Relaxed structures from a DFT study of interstitial S inside the layer in free-standing monolayer WSSe (Janus 2H)

They can include metastable forms and reference structures, such as a clean host or a free molecule. Learned potentials proposed many of the starting structures, and made any amorphous part.

A slab (S37Se36W36, charge -1, net moment 1 μB), relaxed in HSE06:
109
Lattice="19.3317 0 0 -9.6658 16.7417 0 0 0 19" pbc="T T F"
Se 15.537 1.624 7.487
Se 7.566 15.435 7.489
Se 4.459 15.596 7.865
Se 12.725 1.817 8.003
Se 14.511 4.665 7.992
Se 6.326 12.903 8.002
Se 9.686 13.024 7.993
Se 0.449 2.118 8.129
Se -1.505 4.606 8.133
Se 11.25 4.643 8.1
Se -3.19 7.429 8.092
Se 9.659 7.436 8.126
Se 12.887 7.441 8.069
Se -4.832 10.231 8.088
Se -1.625 10.209 8.139
Se 8.036 10.21 8.099
Se 11.278 10.229 8.069
Se 3.08 12.9 8.088
Se -3.248 13.019 8.14
Se -0.079 12.975 8.144
Se -6.437 13.054 8.093
Se 1.435 15.748 8.089
Se -8.039 15.925 8.135
Se 9.608 1.847 8.153
Se 6.473 1.881 8.231
Se 8.055 4.656 8.2
Se 0.035 7.432 8.178
Se 6.449 7.437 8.199
Se 3.256 7.455 8.23
Se 1.572 10.183 8.172
Se 4.794 10.187 8.152
Se -4.823 15.845 8.179
Se -1.672 15.8 8.173
Se 3.381 1.917 8.263
Se 4.886 4.68 8.266
Se 1.741 4.758 8.262
S 17.673 0.898 8.582
W 6.125 16.557 9.366
W 14.458 2.735 9.567
W 7.988 13.944 9.568
W 16.126 5.527 9.738
W 12.912 5.558 9.74
W 9.659 11.192 9.74
W 4.717 13.887 9.694
W 11.239 13.991 9.74
W 3.108 16.673 9.695
W 11.257 2.77 9.794
W 9.698 5.592 9.839
W -1.615 8.354 9.831
W 8.081 8.392 9.838
W 11.288 8.377 9.781
W 14.497 8.355 9.767
W -3.25 11.144 9.816
W 3.18 11.127 9.847
W 6.418 11.154 9.792
W 12.874 11.166 9.767
W 1.537 13.908 9.811
W -4.849 13.956 9.832
W -0.05 16.722 9.848
W 3.27 0.008 9.897
W 0.211 0.294 9.874
W -1.251 2.824 9.872
W 8.091 2.797 9.902
W 0.031 5.617 9.895
W 6.498 5.611 9.926
W 1.61 8.376 9.9
W 4.858 8.399 9.901
W -0.04 11.136 9.853
W -1.652 13.928 9.854
W -3.218 16.738 9.901
W 4.937 2.823 9.97
W 1.822 2.912 9.979
W 3.303 5.653 9.969
S 16.143 1.734 10.936
S 7.963 15.903 10.938
S 12.945 1.817 11.201
S 14.522 4.527 11.196
S 6.436 13.092 11.2
S 9.57 13.101 11.197
S 4.767 15.773 11.17
S 11.343 4.641 11.314
S -3.253 7.376 11.29
S 12.905 7.411 11.285
S 9.715 7.469 11.347
S -4.874 10.206 11.308
S 8.079 10.292 11.313
S 11.26 10.26 11.286
S -6.514 13.025 11.292
S 3.183 13.014 11.323
S 1.585 15.781 11.324
S 9.718 1.842 11.383
S -1.631 4.668 11.379
S 8.136 4.673 11.419
S -0.027 7.468 11.411
S 6.505 7.499 11.418
S -1.662 10.206 11.363
S 1.577 10.242 11.402
S 4.844 10.285 11.382
S -3.268 12.988 11.363
S -0.04 12.997 11.375
S -8.048 15.784 11.381
S -4.822 15.773 11.413
S -1.618 15.775 11.403
S 3.358 1.847 11.484
S 6.531 1.845 11.461
S 0.22 1.987 11.513
S 4.92 4.7 11.49
S 1.668 4.775 11.483
S 3.253 7.523 11.459

A slab (S37Se36W36, charge -2), relaxed in r2SCAN+rVV10:
109
Lattice="19.4011 0 0 -9.7005 16.8018 0 0 0 19" pbc="T T F"
Se 15.531 1.673 7.449
Se 7.598 15.412 7.449
Se 4.495 15.662 7.838
Se 12.741 1.838 8.005
Se 14.563 4.694 8
Se 6.346 12.913 8.005
Se 9.731 13.063 8
Se 0.499 2.153 8.138
Se -1.504 4.627 8.142
Se 11.286 4.664 8.136
Se -3.195 7.468 8.105
Se 12.934 7.471 8.096
Se 8.066 10.24 8.136
Se -4.844 10.27 8.107
Se 11.321 10.264 8.096
Se 3.096 12.947 8.097
Se -6.446 13.099 8.105
Se 1.445 15.808 8.097
Se -8.061 15.984 8.142
Se 9.634 1.859 8.184
Se 8.085 4.676 8.248
Se 0.044 7.462 8.204
Se 6.477 7.462 8.248
Se 9.694 7.463 8.167
Se 1.584 10.221 8.199
Se 4.812 10.212 8.184
Se -1.623 10.251 8.159
Se -0.073 13.024 8.161
Se -3.25 13.069 8.159
Se -4.832 15.907 8.204
Se -1.672 15.862 8.199
Se 3.41 1.932 8.302
Se 6.5 1.893 8.273
Se 4.911 4.701 8.317
Se 1.763 4.785 8.302
Se 3.274 7.481 8.273
S 17.808 0.946 8.439
W 6.196 16.644 9.289
W 14.487 2.739 9.551
W 8 13.975 9.551
W 4.75 13.942 9.686
W 3.134 16.743 9.686
W 11.285 2.779 9.831
W -3.206 5.561 9.751
W 12.965 5.581 9.767
W -4.844 8.39 9.791
W 11.336 8.41 9.817
W -6.473 11.21 9.791
W -3.254 11.188 9.839
W 6.434 11.182 9.832
W 9.7 11.236 9.767
W -8.104 14.043 9.751
W 1.554 13.964 9.825
W 3.285 0.005 9.924
W 0.229 0.331 9.871
W -1.214 2.831 9.871
W 8.123 2.806 9.95
W 0.032 5.641 9.924
W 9.737 5.615 9.886
W -1.616 8.39 9.855
W 1.619 8.412 9.937
W 8.116 8.424 9.886
W -0.034 11.182 9.879
W 3.197 11.173 9.875
W -4.858 14.005 9.855
W -1.649 13.979 9.879
W -3.221 16.796 9.937
W -0.042 16.783 9.875
W 4.962 2.834 10.021
W 1.842 2.929 10.027
W 6.525 5.633 9.982
W 3.32 5.679 10.021
W 4.875 8.43 9.95
S 16.218 1.748 10.884
S 8.007 15.969 10.884
S 4.835 15.858 11.125
S 12.996 1.817 11.211
S 14.592 4.532 11.202
S 6.456 13.145 11.211
S 9.605 13.169 11.202
S -3.258 7.406 11.316
S 12.964 7.439 11.318
S -4.883 10.247 11.335
S 11.309 10.306 11.318
S -6.531 13.076 11.316
S 3.214 13.082 11.337
S 1.62 15.843 11.337
S 9.756 1.838 11.427
S -1.639 4.679 11.389
S 11.396 4.658 11.355
S -0.029 7.499 11.444
S 9.761 7.501 11.395
S -1.663 10.249 11.391
S 1.586 10.291 11.436
S 4.854 10.328 11.427
S 8.117 10.339 11.355
S -3.272 13.035 11.391
S -0.026 13.052 11.4
S -8.083 15.841 11.389
S -4.837 15.825 11.444
S -1.61 15.828 11.436
S 3.375 1.843 11.53
S 6.559 1.844 11.51
S 4.939 4.717 11.549
S 8.173 4.689 11.473
S 1.668 4.799 11.53
S 6.532 7.532 11.473
S 3.261 7.557 11.51
S 0.219 1.992 11.551

A slab (S37Se36W36, charge -2), relaxed in HSE06:
109
Lattice="19.3317 0 0 -9.6658 16.7417 0 0 0 19" pbc="T T F"
Se 15.469 1.665 7.449
Se 7.565 15.354 7.449
Se 4.474 15.604 7.839
Se 12.693 1.836 8.013
Se 14.509 4.682 8.001
Se 6.326 12.864 8.013
Se 9.698 13.014 8.001
Se -1.486 4.618 8.146
Se 11.244 4.649 8.143
Se -3.181 7.443 8.11
Se 12.888 7.447 8.1
Se -4.824 10.236 8.112
Se 8.037 10.203 8.143
Se 11.282 10.228 8.1
Se 3.085 12.9 8.102
Se -6.421 13.055 8.11
Se 1.438 15.753 8.102
Se -8.021 15.936 8.147
Se 9.601 1.855 8.194
Se 0.498 2.148 8.152
Se 0.048 7.44 8.211
Se 9.659 7.437 8.175
Se -1.615 10.216 8.165
Se 1.581 10.185 8.208
Se 4.797 10.177 8.194
Se -3.237 13.025 8.165
Se -0.072 12.979 8.168
Se -1.665 15.808 8.208
Se -4.81 15.853 8.211
Se 3.402 1.93 8.311
Se 6.479 1.89 8.284
Se 4.896 4.687 8.33
Se 8.057 4.661 8.259
Se 1.761 4.771 8.311
Se 6.454 7.436 8.259
Se 3.266 7.456 8.284
S 17.742 0.942 8.441
W 6.172 16.584 9.283
W 14.438 2.734 9.549
W 7.976 13.927 9.549
W -3.195 5.54 9.747
W 4.733 13.893 9.685
W -8.077 13.995 9.747
W 3.122 16.684 9.685
W 11.247 2.772 9.835
W 12.92 5.563 9.767
W -4.826 8.361 9.791
W 11.296 8.382 9.818
W -3.241 11.15 9.84
W 6.414 11.144 9.835
W -6.449 11.172 9.79
W 9.667 11.197 9.767
W 1.549 13.916 9.826
W 3.279 0.007 9.927
W 0.223 0.327 9.867
W -1.217 2.82 9.867
W 0.035 5.626 9.927
W 9.705 5.597 9.891
W -1.608 8.362 9.856
W 1.615 8.384 9.942
W 8.089 8.396 9.891
W -0.033 11.144 9.882
W 3.187 11.135 9.878
W -1.642 13.931 9.882
W -4.839 13.958 9.856
W -3.208 16.738 9.942
W -0.04 16.724 9.878
W 4.948 2.825 10.028
W 8.096 2.797 9.956
W 1.84 2.922 10.028
W 6.505 5.615 9.989
W 3.31 5.662 10.028
W 4.86 8.403 9.956
S 16.16 1.732 10.877
S 7.969 15.919 10.878
S 4.821 15.804 11.117
S 12.957 1.812 11.206
S 14.541 4.516 11.198
S 6.437 13.105 11.206
S 9.571 13.125 11.198
S -3.245 7.377 11.311
S 12.92 7.414 11.315
S -4.866 10.212 11.331
S 11.27 10.272 11.315
S -6.51 13.032 11.311
S 3.206 13.039 11.334
S 1.619 15.788 11.334
S 9.725 1.833 11.427
S 11.36 4.645 11.354
S -1.634 4.664 11.383
S -0.029 7.476 11.445
S 9.73 7.477 11.395
S -1.657 10.213 11.389
S 1.582 10.258 11.436
S 4.839 10.296 11.428
S 8.092 10.305 11.354
S -3.26 12.99 11.389
S -0.024 13.007 11.399
S -8.055 15.784 11.383
S -4.817 15.768 11.444
S -1.602 15.773 11.436
S 3.364 1.836 11.53
S 6.539 1.838 11.513
S 0.22 1.987 11.54
S 8.148 4.675 11.475
S 1.662 4.785 11.53
S 3.251 7.534 11.513
S 6.512 7.509 11.475
S 4.924 4.703 11.551

A slab (S37Se36W36), relaxed in r2SCAN+rVV10:
109
Lattice="19.4011 0 0 -9.7005 16.8018 0 0 0 19" pbc="T T F"
Se 8.079 15.871 6.933
Se -0.007 1.846 8.813
Se 16.176 1.846 8.813
Se 3.226 1.862 8.803
Se 6.465 1.866 8.792
Se 9.705 1.867 8.793
Se 12.944 1.862 8.803
Se -1.616 4.654 8.801
Se 1.614 4.66 8.796
Se 4.85 4.665 8.792
Se 8.085 4.667 8.791
Se 11.32 4.665 8.793
Se 14.554 4.66 8.797
Se -3.233 7.463 8.79
Se 0 7.464 8.79
Se 3.235 7.467 8.791
Se 6.469 7.47 8.793
Se 9.7 7.47 8.793
Se 12.933 7.467 8.791
Se -4.853 10.269 8.79
Se -1.616 10.268 8.788
Se 1.62 10.269 8.79
Se 4.856 10.274 8.796
Se 8.084 10.277 8.803
Se 11.313 10.274 8.797
Se -6.478 13.074 8.801
Se -3.236 13.07 8.79
Se 0.004 13.07 8.79
Se 3.246 13.074 8.8
Se 6.483 13.085 8.812
Se 9.687 13.084 8.814
Se -8.104 15.871 8.813
Se -4.857 15.869 8.796
Se -1.616 15.87 8.791
Se 1.625 15.869 8.796
Se 4.872 15.871 8.813
S 8.082 15.867 9.051
W 0.013 0.006 10.535
W 6.467 0 10.49
W 9.703 0 10.49
W 16.156 0.007 10.535
W 1.61 2.8 10.502
W 4.85 2.8 10.493
W 8.085 2.8 10.489
W 11.32 2.8 10.493
W 14.56 2.799 10.503
W 17.785 2.793 10.511
W -3.234 5.6 10.493
W 0.001 5.6 10.492
W 3.234 5.599 10.49
W 6.467 5.601 10.489
W 9.702 5.601 10.489
W 12.935 5.6 10.491
W -4.849 8.401 10.487
W -1.616 8.4 10.486
W 1.617 8.401 10.487
W 4.852 8.402 10.49
W 8.084 8.402 10.493
W 11.317 8.402 10.491
W -6.468 11.2 10.493
W -3.233 11.202 10.486
W 0.001 11.202 10.486
W 3.235 11.201 10.492
W 6.464 11.208 10.503
W 9.704 11.207 10.504
W -4.85 14.002 10.492
W -1.616 14.001 10.487
W 1.618 14.002 10.492
W 4.857 14.004 10.511
W 8.084 13.987 10.538
W 11.312 14.004 10.511
W -6.471 16.796 10.503
W 3.239 16.795 10.503
S 3.235 1.867 12.027
S 6.469 1.866 12.021
S 9.7 1.866 12.021
S 12.934 1.867 12.027
S -1.616 4.673 12.026
S 1.618 4.672 12.024
S 4.851 4.668 12.02
S 8.084 4.667 12.019
S 11.317 4.668 12.021
S 14.55 4.672 12.025
S -3.233 7.469 12.018
S 0 7.47 12.018
S 3.233 7.468 12.018
S 6.467 7.466 12.021
S 9.701 7.466 12.021
S 12.935 7.468 12.018
S -4.847 10.267 12.018
S -1.616 10.268 12.015
S 1.615 10.267 12.018
S 4.846 10.264 12.025
S 8.084 10.266 12.028
S 11.322 10.264 12.025
S -6.46 13.065 12.026
S -3.231 13.067 12.018
S -0.001 13.067 12.018
S 3.229 13.065 12.025
S -4.845 15.866 12.024
S -1.616 15.867 12.018
S 1.613 15.867 12.024
S 0.004 1.881 12.052
S 16.166 1.881 12.053
S 6.456 13.058 12.054
S 9.712 13.058 12.054
S -8.069 15.864 12.053
S 4.837 15.862 12.052
S 8.084 15.869 12.067

A slab (S37Se36W36), relaxed in HSE06:
109
Lattice="19.3317 0 0 -9.6658 16.7417 0 0 0 19" pbc="T T F"
Se 8.054 15.811 6.934
Se -0.007 1.84 8.822
Se 16.118 1.84 8.822
Se 3.215 1.855 8.814
Se 6.442 1.86 8.805
Se 9.669 1.86 8.805
Se 12.896 1.855 8.814
Se -1.61 4.638 8.812
Se 1.609 4.644 8.808
Se 4.832 4.648 8.805
Se 11.279 4.648 8.805
Se 14.502 4.643 8.808
Se 8.055 4.65 8.804
Se -3.221 7.437 8.802
Se 0.001 7.437 8.802
Se 3.224 7.44 8.803
Se 6.446 7.443 8.805
Se 9.665 7.443 8.805
Se 12.887 7.44 8.804
Se -4.835 10.232 8.802
Se -1.61 10.231 8.801
Se 1.614 10.232 8.802
Se 4.838 10.237 8.808
Se 8.055 10.24 8.814
Se 11.273 10.237 8.808
Se -6.454 13.027 8.812
Se -3.224 13.023 8.802
Se 0.003 13.023 8.802
Se 3.233 13.027 8.812
Se 6.458 13.038 8.822
Se 9.653 13.037 8.822
Se -8.075 15.815 8.822
Se -4.839 15.812 8.808
Se -1.61 15.813 8.804
Se 1.619 15.812 8.808
Se 4.854 15.815 8.822
S 8.055 15.811 9.057
W 0.012 0.006 10.54
W 6.443 0 10.498
W 9.668 0 10.498
W 16.099 0.006 10.54
W 1.604 2.789 10.509
W 4.832 2.789 10.501
W 8.055 2.79 10.497
W 11.279 2.789 10.501
W 14.507 2.789 10.509
W 17.721 2.783 10.516
W -3.222 5.58 10.5
W 0.001 5.58 10.5
W 3.222 5.579 10.498
W 6.444 5.581 10.497
W 9.667 5.581 10.497
W 12.889 5.579 10.498
W -4.832 8.371 10.495
W -1.61 8.37 10.494
W 1.611 8.371 10.495
W 4.834 8.372 10.498
W 8.055 8.372 10.501
W 11.277 8.372 10.498
W -6.444 11.161 10.5
W -3.222 11.161 10.494
W 0.001 11.161 10.494
W 3.223 11.161 10.5
W 6.441 11.168 10.509
W 9.669 11.168 10.509
W 8.055 13.938 10.539
W -4.832 13.952 10.5
W -1.61 13.951 10.495
W 1.612 13.952 10.5
W 4.839 13.954 10.517
W 11.272 13.955 10.516
W -6.448 16.736 10.509
W 3.227 16.735 10.509
S 3.223 1.86 12.03
S 6.445 1.86 12.025
S 9.666 1.86 12.025
S 12.888 1.86 12.03
S -1.61 4.656 12.029
S 1.612 4.655 12.028
S 4.834 4.651 12.024
S 8.055 4.65 12.023
S 11.277 4.651 12.025
S 14.499 4.655 12.028
S -3.221 7.443 12.022
S 0 7.443 12.022
S 3.222 7.441 12.022
S 6.444 7.44 12.024
S 9.667 7.44 12.024
S 12.889 7.441 12.022
S -4.83 10.23 12.022
S -1.61 10.231 12.02
S 1.61 10.23 12.022
S 4.83 10.228 12.028
S 8.055 10.231 12.03
S 11.281 10.228 12.028
S -6.439 13.018 12.029
S -3.22 13.02 12.022
S -0.001 13.02 12.022
S 3.218 13.018 12.029
S -4.828 15.81 12.028
S -1.611 15.811 12.022
S 1.607 15.81 12.028
S 0.003 1.873 12.054
S 16.108 1.874 12.054
S 6.434 13.012 12.054
S 9.677 13.012 12.054
S -8.041 15.807 12.054
S 4.82 15.807 12.054
S 8.055 15.811 12.066

A slab (S37Se36W36, charge +2), relaxed in HSE06:
109
Lattice="19.3317 0 0 -9.6658 16.7417 0 0 0 19" pbc="T T F"
Se 9.666 1.865 7.843
Se 0 1.985 7.805
Se 8.059 4.648 7.843
Se 11.273 4.648 7.843
Se -1.624 4.685 7.847
Se 1.625 4.685 7.848
Se 4.843 4.655 7.844
Se 14.489 4.655 7.844
Se -3.22 7.442 7.833
Se 0 7.449 7.83
Se 3.22 7.442 7.833
Se 6.445 7.43 7.844
Se 12.887 7.43 7.844
Se -4.809 10.202 7.848
Se -1.603 10.227 7.83
Se 1.604 10.227 7.83
Se 4.81 10.202 7.848
Se -6.336 12.959 7.805
Se -3.185 13.016 7.848
Se 0 13.019 7.833
Se 3.185 13.016 7.848
Se 6.336 12.959 7.805
Se -1.602 15.817 7.844
Se 1.602 15.817 7.844
Se 3.234 1.881 7.873
Se 6.45 1.864 7.855
Se 12.882 1.864 7.855
Se 16.098 1.881 7.873
Se 9.666 7.434 7.855
Se 8.043 10.211 7.873
Se 11.289 10.211 7.873
Se 9.666 12.943 7.944
Se -4.809 15.811 7.873
Se 4.809 15.811 7.873
Se -7.986 15.851 7.944
Se 7.987 15.851 7.943
W 9.666 0.006 9.542
W 8.062 2.794 9.544
W 11.271 2.794 9.544
W -3.235 5.599 9.54
W 0 5.608 9.538
W 3.235 5.599 9.54
W 6.45 5.577 9.542
W 9.666 5.573 9.544
W 12.882 5.577 9.542
W -4.823 8.35 9.54
W -1.607 8.373 9.53
W 1.608 8.373 9.53
W 4.823 8.35 9.54
W -3.198 11.147 9.538
W 3.198 11.147 9.538
W 0 11.157 9.53
W -1.588 13.953 9.54
W 1.588 13.953 9.54
W 3.3 0.045 9.594
W 6.469 0.001 9.554
W 12.864 0.001 9.554
W 16.032 0.045 9.594
W 0 0.336 9.618
W -1.607 2.848 9.563
W 1.607 2.848 9.564
W 4.846 2.811 9.554
W 14.486 2.811 9.553
W 8.044 8.349 9.554
W 11.288 8.349 9.554
W -6.392 11.136 9.564
W 6.392 11.136 9.564
W 9.666 11.071 9.594
W -7.764 13.783 9.618
W 7.764 13.783 9.618
W -4.785 13.919 9.564
W 4.785 13.919 9.564
S 9.666 14.881 9.689
S 3.244 1.915 11.095
S 6.46 1.869 11.076
S 9.666 1.864 11.073
S 12.872 1.869 11.076
S 16.088 1.915 11.095
S 8.058 4.648 11.073
S 11.274 4.648 11.073
S -1.624 4.71 11.075
S 1.624 4.71 11.075
S 4.842 4.668 11.076
S 14.49 4.668 11.076
S -3.212 7.446 11.068
S 3.213 7.446 11.069
S 6.434 7.424 11.076
S 9.666 7.423 11.076
S 12.898 7.424 11.076
S 0 7.457 11.065
S -4.788 10.19 11.075
S -1.596 10.223 11.065
S 1.597 10.223 11.065
S 4.788 10.19 11.075
S 8.019 10.184 11.095
S 11.313 10.184 11.095
S -3.164 13.003 11.075
S 0 13.011 11.069
S 3.164 13.003 11.075
S -4.774 15.803 11.095
S -1.591 15.811 11.076
S 1.591 15.811 11.076
S 4.774 15.803 11.095
S 0 2.063 11.195
S -6.268 12.92 11.195
S 6.268 12.92 11.195
S 9.666 12.88 11.157
S -7.932 15.882 11.157
S 7.933 15.882 11.157

A slab (S37Se36W36, charge +1, net moment 1 μB), relaxed in HSE06:
109
Lattice="19.3317 0 0 -9.6658 16.7417 0 0 0 19" pbc="T T F"
Se 0 1.905 7.835
Se 3.215 1.865 7.841
Se 6.44 1.858 7.776
Se 9.666 1.861 7.752
Se 12.892 1.858 7.776
Se 16.117 1.865 7.841
Se 8.056 4.65 7.752
Se 11.276 4.65 7.752
Se -1.614 4.658 7.798
Se 1.615 4.658 7.798
Se 4.834 4.653 7.765
Se 14.498 4.653 7.765
Se -3.218 7.443 7.76
Se 0 7.442 7.762
Se 3.219 7.443 7.76
Se 6.442 7.439 7.765
Se 9.666 7.446 7.776
Se 12.89 7.439 7.765
Se -4.828 10.224 7.798
Se -1.61 10.231 7.762
Se 1.61 10.231 7.762
Se 4.828 10.224 7.798
Se 8.047 10.234 7.841
Se 11.285 10.235 7.841
Se -6.405 12.999 7.835
Se -3.213 13.021 7.798
Se 0 13.017 7.76
Se 3.214 13.021 7.798
Se 6.405 12.999 7.835
Se -4.832 15.803 7.841
Se -1.608 15.811 7.765
Se 1.609 15.811 7.765
Se 4.832 15.803 7.841
Se 9.666 13.003 8.055
Se -8.039 15.821 8.055
Se 8.04 15.82 8.055
W 6.479 0.001 9.484
W 9.666 0.005 9.455
W 12.853 0.001 9.484
W -1.608 2.849 9.544
W 1.608 2.849 9.544
W 4.851 2.82 9.484
W 8.063 2.795 9.452
W 11.269 2.795 9.452
W 14.481 2.82 9.484
W -3.234 5.601 9.468
W 0 5.61 9.48
W 3.234 5.601 9.468
W 6.448 5.578 9.455
W 9.666 5.572 9.452
W 12.884 5.578 9.455
W 8.038 8.34 9.484
W 11.294 8.34 9.484
W -4.821 8.35 9.468
W -1.607 8.373 9.458
W 1.607 8.373 9.458
W 4.821 8.35 9.468
W -6.391 11.134 9.544
W -3.197 11.147 9.48
W 3.197 11.147 9.48
W 6.391 11.134 9.544
W 0 11.156 9.458
W -4.783 13.919 9.544
W 4.783 13.919 9.544
W -1.587 13.951 9.468
W 1.587 13.951 9.468
W 3.33 0.062 9.588
W 16.002 0.062 9.588
W 9.666 11.036 9.588
W 0 0.317 9.714
W -7.78 13.792 9.713
W 7.78 13.792 9.713
S 9.666 14.881 10.187
S 6.474 1.877 10.996
S 9.666 1.867 10.98
S 12.858 1.877 10.996
S 8.061 4.647 10.98
S 11.271 4.647 10.98
S -1.63 4.732 11.023
S 1.63 4.732 11.023
S 4.85 4.679 10.998
S 14.482 4.679 10.998
S -3.211 7.447 10.995
S 3.212 7.447 10.995
S 6.428 7.411 10.998
S 9.666 7.406 10.996
S 12.904 7.411 10.998
S 0 7.465 10.996
S -4.771 10.174 11.023
S -1.59 10.219 10.996
S 1.59 10.219 10.996
S 4.772 10.174 11.023
S -3.142 12.997 11.023
S 0 13.009 10.995
S 3.142 12.997 11.023
S -1.577 15.812 10.998
S 1.578 15.812 10.998
S 3.277 1.956 11.059
S 16.055 1.956 11.059
S 8 10.136 11.059
S 11.332 10.136 11.059
S -4.723 15.811 11.059
S 4.723 15.811 11.059
S 0 2.116 11.205
S 9.666 12.706 11.248
S -6.223 12.894 11.205
S 6.223 12.894 11.205
S -7.782 15.969 11.248
S 7.782 15.969 11.248

A slab (S37Se36W36, charge +1, net moment 1 μB), relaxed in HSE06:
109
Lattice="19.3317 0 0 -9.6658 16.7417 0 0 0 19" pbc="T T F"
Se 9.666 1.861 7.744
Se 8.056 4.65 7.744
Se 11.276 4.65 7.744
Se 0 1.9 7.838
Se 3.213 1.862 7.84
Se 6.438 1.857 7.771
Se 12.894 1.857 7.771
Se 16.119 1.862 7.84
Se -1.614 4.655 7.794
Se 1.614 4.655 7.794
Se 4.833 4.652 7.759
Se 14.499 4.652 7.759
Se -3.219 7.442 7.753
Se 0 7.44 7.755
Se 3.219 7.442 7.753
Se 6.443 7.44 7.759
Se 9.666 7.448 7.771
Se 12.889 7.44 7.759
Se -4.831 10.226 7.794
Se -1.611 10.231 7.755
Se 1.612 10.231 7.755
Se 4.831 10.226 7.794
Se 8.049 10.238 7.84
Se 11.283 10.238 7.84
Se -6.409 13.001 7.838
Se -3.216 13.022 7.794
Se 0 13.018 7.753
Se 3.217 13.022 7.794
Se 6.409 13.001 7.838
Se -4.836 15.803 7.84
Se -1.61 15.811 7.759
Se 1.61 15.811 7.759
Se 4.836 15.803 7.84
Se 9.666 13.008 8.064
Se -8.043 15.818 8.064
Se 8.043 15.818 8.064
W 9.666 0.005 9.448
W 8.062 2.794 9.444
W 11.27 2.794 9.444
W 6.448 5.578 9.448
W 9.666 5.572 9.444
W 12.884 5.578 9.448
W -1.607 8.373 9.45
W 1.607 8.373 9.45
W 0 11.156 9.45
W 6.479 0 9.48
W 12.853 0 9.48
W -1.608 2.849 9.544
W 1.608 2.849 9.544
W 4.851 2.82 9.48
W 14.481 2.82 9.48
W -3.234 5.601 9.462
W 0 5.609 9.474
W 3.234 5.601 9.462
W 8.038 8.34 9.48
W 11.294 8.34 9.48
W -4.821 8.35 9.462
W 4.821 8.35 9.462
W -6.391 11.134 9.544
W -3.197 11.147 9.474
W 3.197 11.147 9.474
W 6.392 11.134 9.544
W -4.784 13.919 9.544
W 4.784 13.919 9.544
W -1.587 13.951 9.462
W 1.588 13.951 9.462
W 3.33 0.062 9.591
W 16.003 0.062 9.591
W 9.666 11.037 9.591
W 0 0.317 9.721
W -7.78 13.793 9.721
W 7.781 13.793 9.721
S 9.666 14.881 10.201
S 6.476 1.878 10.99
S 9.666 1.867 10.972
S 12.857 1.878 10.99
S 8.061 4.647 10.972
S 11.271 4.647 10.972
S -1.63 4.734 11.019
S 1.63 4.734 11.019
S 4.851 4.68 10.992
S 14.481 4.68 10.992
S -3.211 7.447 10.988
S 3.211 7.447 10.988
S 6.427 7.41 10.992
S 9.666 7.404 10.99
S 12.905 7.41 10.992
S 0 7.465 10.989
S -4.77 10.173 11.019
S -1.589 10.219 10.989
S 1.59 10.219 10.989
S 4.77 10.173 11.019
S -3.14 12.996 11.019
S 0 13.008 10.988
S 3.14 12.996 11.019
S -1.576 15.812 10.992
S 1.576 15.812 10.992
S 3.278 1.957 11.059
S 16.054 1.957 11.059
S 7.999 10.134 11.059
S 11.333 10.134 11.059
S -4.721 15.811 11.059
S 4.721 15.811 11.059
S 0 2.119 11.207
S -6.219 12.892 11.207
S 6.22 12.892 11.207
S 9.666 12.703 11.256
S -7.779 15.97 11.256
S 7.78 15.97 11.256

A slab (S37Se36W36), relaxed in HSE06:
109
Lattice="19.3317 0 0 -9.6658 16.7417 0 0 0 19" pbc="T T F"
Se 15.624 1.587 7.518
Se 7.582 15.534 7.52
Se 4.461 15.598 7.871
Se 12.768 1.803 7.973
Se 11.263 4.641 8.037
Se 14.524 4.651 7.965
Se 12.894 7.44 8.019
Se -4.834 10.23 8.043
Se 8.042 10.224 8.036
Se 11.28 10.236 8.019
Se 6.336 12.95 7.971
Se 9.682 13.043 7.968
Se 9.622 1.844 8.088
Se 0.398 2.086 8.096
Se -1.517 4.597 8.105
Se 8.061 4.655 8.117
Se -3.191 7.418 8.056
Se 0.028 7.426 8.124
Se 6.453 7.442 8.116
Se 9.666 7.44 8.055
Se -1.629 10.206 8.091
Se 1.569 10.185 8.113
Se 4.799 10.202 8.085
Se 3.084 12.908 8.05
Se -3.253 13.018 8.092
Se -0.078 12.976 8.095
Se -6.447 13.059 8.059
Se 1.443 15.749 8.052
Se -4.831 15.842 8.128
Se -1.671 15.798 8.116
Se -8.053 15.918 8.111
Se 3.364 1.909 8.196
Se 6.473 1.876 8.156
Se 1.726 4.746 8.193
Se 4.884 4.678 8.179
Se 3.252 7.457 8.153
S 17.621 0.862 8.741
W 6.086 16.534 9.436
W 14.482 2.738 9.567
W 8.004 13.964 9.569
W 11.271 2.771 9.733
W 16.125 5.521 9.714
W 12.912 5.558 9.693
W 11.287 8.376 9.723
W 14.496 8.354 9.724
W 6.426 11.167 9.73
W 9.659 11.193 9.693
W 12.873 11.165 9.725
W 4.71 13.884 9.682
W 11.234 13.992 9.719
W 3.101 16.668 9.683
W 6.446 0 9.839
W 8.093 2.8 9.825
W 0.037 5.612 9.847
W 6.498 5.612 9.84
W 9.698 5.591 9.765
W -1.614 8.35 9.785
W 1.613 8.372 9.835
W 4.862 8.399 9.822
W 8.08 8.393 9.764
W -3.251 11.143 9.77
W -0.04 11.133 9.801
W 3.181 11.123 9.791
W -1.654 13.929 9.803
W 1.533 13.906 9.77
W -4.851 13.957 9.788
W -0.054 16.724 9.794
W 3.269 0.015 9.852
W 0.214 0.267 9.876
W -1.273 2.838 9.867
W 4.933 2.827 9.89
W 1.809 2.904 9.918
W 3.304 5.648 9.888
S 16.13 1.748 10.981
S 7.967 15.885 10.987
S 12.936 1.827 11.176
S 14.509 4.54 11.177
S 12.897 7.412 11.237
S 11.257 10.252 11.237
S 6.44 13.08 11.175
S 9.576 13.083 11.179
S 4.717 15.744 11.204
S 9.714 1.854 11.317
S 11.332 4.641 11.254
S 8.131 4.676 11.34
S -3.252 7.383 11.253
S 6.504 7.494 11.338
S 9.707 7.465 11.278
S -4.874 10.206 11.265
S -1.66 10.205 11.314
S 1.58 10.232 11.343
S 4.853 10.277 11.314
S 8.073 10.284 11.252
S -6.508 13.021 11.256
S -3.267 12.989 11.316
S -0.048 12.992 11.327
S 3.167 12.992 11.289
S -1.625 15.782 11.346
S 1.558 15.777 11.29
S 3.364 1.865 11.422
S 6.529 1.857 11.386
S -1.616 4.68 11.363
S 4.924 4.703 11.407
S 1.685 4.772 11.419
S -0.016 7.468 11.358
S 3.263 7.516 11.383
S -8.029 15.789 11.37
S -4.816 15.782 11.362
S 0.231 1.997 11.482
